Relaxed structures from a DFT study of interstitial F in amorphous In-Ga-Zn oxide (In:Ga:Zn = 2:1:1)

They can include metastable forms and reference structures, such as a clean host or a free molecule. Learned potentials proposed many of the starting structures, and made any amorphous part.

A periodic cell (FGa18In36O99Zn18, charge -1), relaxed in r2SCAN:
172
Lattice="12.9428 0 0 0 12.9428 0 0 0 12.9428" pbc="T T T"
O 8.739 11.633 0.025
O 9.142 4.022 0.105
O 7.016 8.896 0.146
O 1.831 2.684 0.19
In 12.368 9.299 0.524
O 2.423 12.54 0.46
O 10.066 0.987 0.624
O 10 8.694 0.693
Zn 5.505 10.081 0.714
In 3.608 1.372 0.824
Zn 7.031 7.137 0.847
O 12.23 2.949 0.87
In 1.398 6.323 0.908
Zn 8.512 9.934 0.934
In 4.954 4.944 1.104
O 3.678 9.527 1.239
O 11.216 11.27 1.275
O 6.059 11.772 1.399
Zn 2.625 11.176 1.793
Ga 0.871 2.934 1.938
Ga 8.777 4.585 1.875
Zn 9.383 12.384 1.92
In 7.071 2.089 2.012
O 10.75 5.205 1.952
O 5.505 6.881 2.049
O 12.433 7.717 1.955
O 0.838 10.289 2.046
In 10.816 2.115 2.17
O 6.754 4.224 2.202
O 8.305 6.402 2.205
O 0.953 4.755 2.258
In 10.306 7.257 2.252
O 5.057 1.758 2.389
Ga 12.408 11.534 2.629
O 2.363 2.048 2.707
O 8.996 2.95 2.766
O 3.711 4.758 2.75
O 2.282 7.107 2.768
O 8.433 10.66 2.811
O 7.798 0.336 2.914
In 4.136 8.191 2.969
O 0.34 0.091 3.136
Ga 6.753 11.607 3.081
In 0.905 8.627 3.299
O 10.554 0.375 3.397
O 5.463 9.831 3.438
O 3.101 12.117 3.421
O 12.41 2.752 3.472
Zn 12.022 4.69 3.509
Ga 2.08 5.343 3.637
In 6.48 5.851 3.662
Ga 2.025 0.587 3.79
In 4.223 3.069 3.809
O 11.689 10.526 3.963
O 10.088 7.971 4.216
In 9.627 10.102 4.497
In 8.867 0.948 4.639
O 0.41 5.732 4.603
O 2.784 9.231 4.593
O 5.048 7.178 4.684
In 12.15 0.974 4.799
F 10.709 5.434 4.768
In 4.156 10.968 4.828
O 6.056 12.093 4.759
Zn 6.192 8.73 4.94
O 5.497 4.418 5.029
O 2.731 4.379 5.094
Zn 11.617 7.199 5.194
O 0.162 8.528 5.152
O 7.3 2.262 5.258
O 7.838 5.653 5.286
O 1.305 1.343 5.39
O 4.092 1.754 5.42
Zn 5.844 0.958 5.495
O 7.933 9.197 5.488
Zn 8.785 7.345 5.637
O 8.826 11.958 5.617
Ga 12.465 10.307 5.724
O 10.445 1.701 5.794
Ga 7.101 4 5.899
O 12.597 12.174 6.054
In 4.178 5.782 6.17
Ga 2.115 8.635 6.271
O 5.389 9.919 6.349
Ga 0.675 5.704 6.435
O 10.791 9.869 6.374
O 3.101 11.924 6.379
In 2.506 2.788 6.481
O 2.234 6.77 6.503
Zn 1.371 12.674 6.645
In 7.175 11.004 6.662
O 12.124 6.691 7.022
Zn 10.206 11.542 7.037
O 0.849 9.798 7.106
O 5.951 12.899 7.372
O 0.926 4.194 7.517
O 5.364 6.948 7.5
Ga 9.998 1.684 7.562
O 3.708 4.21 7.635
O 8.894 7.562 7.61
O 6.881 4.338 7.726
Ga 4.085 12.774 7.673
Ga 5.035 8.778 7.817
O 3.23 8.971 7.798
O 2.707 1.175 7.937
Zn 12.626 8.339 7.91
O 8.197 1.792 8.031
O 10.445 0.032 8.203
O 8.681 10.78 8.223
O 10.454 3.287 8.263
In 7.253 6.442 8.307
Zn 5.24 3.642 8.655
Zn 10.588 6.482 8.712
Ga 9.19 9.072 8.727
Ga 6.842 0.857 8.82
Zn 2.308 4.872 8.823
O 6.458 9.249 8.818
O 0.008 1.663 8.925
Zn 8.56 3.63 8.861
O 10.981 8.596 8.978
In 2.114 10.308 8.972
O 3.895 11.563 9.002
In 12.245 3.724 9.168
O 8.963 5.513 9.334
O 0.408 11.514 9.326
O 5.432 1.861 9.408
Ga 1.77 1.499 9.499
O 12.182 5.754 9.586
O 0.838 8.588 9.586
In 11.884 0.052 9.698
Zn 9.067 12.14 9.781
O 1.557 3.201 10.306
O 6.671 6.756 10.281
In 12.228 9.891 10.291
O 7.309 12.766 10.26
O 2.444 5.921 10.356
O 4.689 4.245 10.479
O 10.678 11.241 10.52
O 8.733 8.835 10.587
O 7.755 3.323 10.706
O 2.333 0.415 10.817
O 10.06 0.739 10.792
In 0.516 6.87 10.823
In 6.56 9.014 10.879
In 4.148 12.119 10.954
In 4.743 6.248 11.063
O 11.364 3.352 11.186
O 4.542 8.266 11.207
O 2.552 10.702 11.18
In 8.048 5.359 11.322
In 5.847 2.53 11.432
O 11.752 8.29 11.643
O 5.667 10.825 11.728
O 12.707 0.36 11.755
In 2.813 4.091 11.758
Ga 9.928 8.109 11.805
In 9.228 2.208 11.944
Ga 1.31 12.125 11.907
In 0.099 2.38 11.968
O 9.725 6.335 12.098
O 0.019 10.771 12.135
O 4.956 0.642 12.151
In 2.989 9.009 12.255
O 0.21 5.424 12.384
In 10.793 12.281 12.396
In 6.887 12.504 12.455
O 6.349 5.688 12.607
O 1.267 8.036 12.653
In 11.171 4.844 12.751
O 7.316 1.66 12.884
O 4.47 3.192 12.918
O 3.325 5.813 12.908

A periodic cell (FGa18In36O99Zn18, charge -1), relaxed in HSE06:
172
Lattice="12.9428 0 0 0 12.9428 0 0 0 12.9428" pbc="T T T"
O 8.727 11.651 0.036
O 9.165 4.012 0.095
O 1.831 2.69 0.16
O 7.006 8.902 0.161
In 12.375 9.292 0.525
O 2.438 12.54 0.451
O 10.06 0.995 0.636
O 9.97 8.675 0.703
Zn 5.5 10.089 0.729
In 3.613 1.374 0.81
O 12.236 2.929 0.864
In 1.431 6.298 0.887
Zn 7.018 7.136 0.855
Zn 8.51 9.946 0.94
In 4.96 4.925 1.099
O 3.672 9.524 1.241
O 11.224 11.268 1.257
O 6.07 11.777 1.405
Zn 2.617 11.177 1.794
Ga 0.871 2.937 1.919
Ga 8.789 4.593 1.857
O 10.754 5.219 1.936
Zn 9.377 12.403 1.93
In 7.071 2.099 2.007
O 12.41 7.751 1.97
O 5.495 6.863 2.054
O 0.832 10.282 2.064
In 10.812 2.13 2.168
O 6.751 4.223 2.192
O 0.965 4.754 2.245
O 8.309 6.395 2.198
In 10.301 7.259 2.26
O 5.056 1.778 2.372
Ga 12.401 11.522 2.623
O 2.356 2.038 2.67
O 8.996 2.965 2.743
O 3.711 4.74 2.735
O 2.288 7.103 2.751
O 8.437 10.687 2.823
O 7.793 0.367 2.932
In 4.139 8.18 2.971
O 0.322 0.087 3.123
Ga 6.768 11.639 3.083
In 0.918 8.609 3.286
O 10.541 0.409 3.399
O 5.438 9.822 3.44
O 3.084 12.117 3.425
O 12.405 2.752 3.46
Zn 12.034 4.693 3.505
Ga 2.087 5.339 3.627
In 6.476 5.838 3.652
Ga 2.005 0.589 3.755
In 4.229 3.072 3.8
O 11.652 10.566 3.97
O 10.082 7.974 4.219
In 9.624 10.101 4.503
O 0.429 5.736 4.593
O 2.793 9.223 4.596
In 8.874 0.953 4.654
O 5.058 7.167 4.674
In 12.152 0.973 4.786
F 10.73 5.442 4.763
In 4.156 10.966 4.813
O 6.05 12.091 4.754
Zn 6.175 8.741 4.943
O 5.502 4.42 5.018
O 2.745 4.389 5.085
O 0.16 8.563 5.123
Zn 11.63 7.219 5.192
O 7.319 2.264 5.279
O 7.837 5.652 5.26
O 1.316 1.364 5.357
O 4.108 1.784 5.415
Zn 5.848 0.962 5.503
O 7.928 9.209 5.472
Zn 8.767 7.353 5.64
O 8.813 11.966 5.624
Ga 12.465 10.326 5.715
O 10.459 1.666 5.813
Ga 7.104 4.009 5.889
O 12.637 12.184 6.024
In 4.183 5.786 6.162
Ga 2.121 8.645 6.273
Ga 0.69 5.713 6.427
O 5.398 9.927 6.364
O 10.799 9.885 6.373
O 3.128 11.93 6.358
In 2.52 2.8 6.465
O 2.247 6.782 6.486
In 7.176 11.006 6.644
Zn 1.407 12.703 6.601
O 12.15 6.705 7.008
O 0.845 9.789 7.104
Zn 10.176 11.534 7.054
O 5.947 12.901 7.382
O 0.933 4.196 7.5
O 5.369 6.955 7.483
Ga 10.01 1.67 7.579
O 3.715 4.216 7.622
O 8.845 7.574 7.618
O 6.89 4.345 7.714
Ga 4.084 12.762 7.673
Ga 5.031 8.779 7.823
O 3.227 8.985 7.807
O 2.699 1.173 7.917
Zn 12.603 8.355 7.913
O 8.212 1.778 8.05
O 10.457 0.02 8.226
O 8.655 10.769 8.226
O 10.465 3.273 8.269
In 7.236 6.438 8.318
Zn 5.245 3.652 8.652
Ga 9.155 9.062 8.748
Ga 6.844 0.856 8.825
Zn 2.309 4.841 8.832
Zn 10.585 6.487 8.754
Zn 8.566 3.626 8.862
O 6.425 9.232 8.863
O 0.003 1.659 8.972
O 10.951 8.59 8.99
In 2.092 10.297 8.983
O 3.858 11.577 9.009
In 12.247 3.72 9.168
O 8.952 5.513 9.33
O 0.386 11.485 9.346
O 5.449 1.874 9.41
Ga 1.778 1.49 9.491
O 12.2 5.747 9.574
O 0.813 8.585 9.598
In 11.892 0.039 9.72
Zn 9.075 12.147 9.792
O 1.605 3.193 10.28
O 6.659 6.734 10.283
In 12.213 9.883 10.315
O 7.32 12.778 10.269
O 2.44 5.911 10.362
O 4.696 4.251 10.48
O 8.714 8.827 10.608
O 10.682 11.249 10.551
O 7.757 3.324 10.721
O 2.319 0.393 10.805
O 10.071 0.753 10.816
In 0.525 6.859 10.818
In 6.543 9.008 10.906
In 4.136 12.106 10.959
In 4.748 6.238 11.083
O 11.418 3.365 11.181
O 2.562 10.684 11.18
In 8.041 5.357 11.314
O 4.55 8.241 11.27
In 5.849 2.522 11.425
In 2.833 4.072 11.739
O 11.736 8.298 11.66
O 5.66 10.831 11.733
O 12.705 0.344 11.771
Ga 9.915 8.101 11.823
Ga 1.311 12.113 11.91
In 9.203 2.195 11.962
In 0.102 2.358 11.965
O 4.951 0.636 12.134
O 9.724 6.32 12.069
O 0.051 10.741 12.142
In 2.984 9.009 12.267
O 0.19 5.457 12.393
In 10.776 12.298 12.41
In 6.875 12.5 12.455
O 6.355 5.682 12.611
In 11.174 4.844 12.738
O 1.281 8.016 12.658
O 7.302 1.654 12.888
O 4.478 3.18 12.902
O 3.333 5.775 12.903
